Relaxed point defects in CaCu6O8 (Fm-3m)

Each is one defect in a periodic cell, named by the atoms that it adds and removes. Nearby atoms may have rearranged, and its site needn't be the most stable one. Unless it was free, the lattice is the bulk crystal's, which may come from another functional.

One interstitial Se atom (Ca5Cu30O40Se, net moment 8.9 μB), relaxed in r2SCAN with the lattice free:
76
Lattice="0 0 9.1473 9.1272 4.5411 13.7208 4.5253 13.6999 27.4417" pbc="T T T"
O 1.296 1.312 7.773
Cu 2.301 2.224 9.134
O 1.296 1.312 10.495
O 3.212 3.231 10.497
O 5.874 3.209 10.464
Cu 2.246 4.554 11.421
O 1.3 3.225 12.38
Cu 2.258 2.267 13.707
Ca 9.115 4.535 13.707
O 1.3 3.225 15.035
Cu 6.817 4.535 15.995
Cu 2.246 4.554 15.994
Cu 4.521 6.833 15.993
O 3.212 3.231 16.918
O 5.851 5.865 16.923
O 5.874 3.209 16.951
O 3.192 5.883 16.954
Ca 4.532 4.54 18.281
Cu 6.809 6.825 18.281
O 3.191 5.883 19.608
O 5.85 5.865 19.639
O 7.769 7.784 19.639
Cu 6.817 4.535 20.567
Cu 4.52 6.833 20.569
Cu 9.098 6.816 20.569
Cu 6.803 9.115 20.568
O 7.765 5.87 21.528
O 3.196 7.797 21.493
O 5.854 7.78 21.528
Cu 6.809 6.825 22.854
Ca 4.504 9.114 22.855
O 7.765 5.87 24.181
O 3.196 7.797 24.216
O 5.854 7.78 24.181
O 5.831 10.441 24.203
Cu 9.098 6.816 25.14
Cu 6.803 9.115 25.141
Cu 4.509 11.405 25.141
O 7.768 7.784 26.07
O 7.746 10.44 26.098
O 10.408 10.418 26.065
O 5.837 12.346 26.095
Ca 9.087 9.11 27.428
Cu 6.834 11.438 27.428
O 7.746 10.44 28.759
O 10.408 10.418 28.791
O 5.837 12.346 28.762
Cu 4.509 11.405 29.716
Cu 9.079 11.421 29.685
Cu 6.82 13.682 29.685
O 5.831 10.441 30.653
O 7.743 12.347 30.657
O 10.412 12.335 30.678
Cu 6.791 11.402 32.002
Cu 11.361 11.382 32.002
Ca 9.073 13.675 32.002
O 7.744 12.347 33.347
O 10.411 12.335 33.326
O 7.733 15.014 33.326
Cu 9.079 11.42 34.318
Cu 6.819 13.682 34.319
Cu 11.326 13.667 34.318
Cu 9.066 15.929 34.318
O 12.308 15.003 35.242
Cu 11.318 11.424 36.576
Se 9.064 13.669 36.58
Cu 11.313 15.913 36.575
O 12.308 15.003 37.909
Cu 11.325 13.667 38.832
Cu 9.066 15.928 38.832
O 7.733 15.014 39.825
O 10.4 15.001 39.803
O 12.315 16.91 39.799
Cu 11.354 15.948 41.149
O 10.4 15.001 42.495
O 12.315 16.909 42.499
